Relaxed point defects in Nb8AlSb5 (I422)

Each is one defect in a periodic cell, named by the atoms that it adds and removes. Nearby atoms may have rearranged, and its site needn't be the most stable one. Unless it was free, the lattice is the bulk crystal's, which may come from another functional.

One interstitial O atom (AlNb8OSb5), relaxed in r2SCAN with the lattice free:
15
Lattice="0.0033 -0.0033 5.1441 5.493 -5.4929 -7.7094 5.184 5.1742 7.7162" pbc="T T T"
Nb 4.601 -3.237 -3.757
Nb 6.285 -3.204 -1.264
Sb 3.973 -1.53 -1.224
O 4.175 -1.332 1.348
Nb 2.265 -0.902 1.309
Sb 7.183 -1.855 1.363
Sb 6.813 1.303 3.92
Nb 8.33 -1.047 3.971
Nb 2.302 0.779 3.959
Nb 8.385 0.837 6.461
Sb 3.654 1.674 6.477
Nb 6.349 2.872 6.523
Al 5.152 5.136 7.775
Nb 4.465 2.818 9.013
Sb 5.145 5.126 10.347
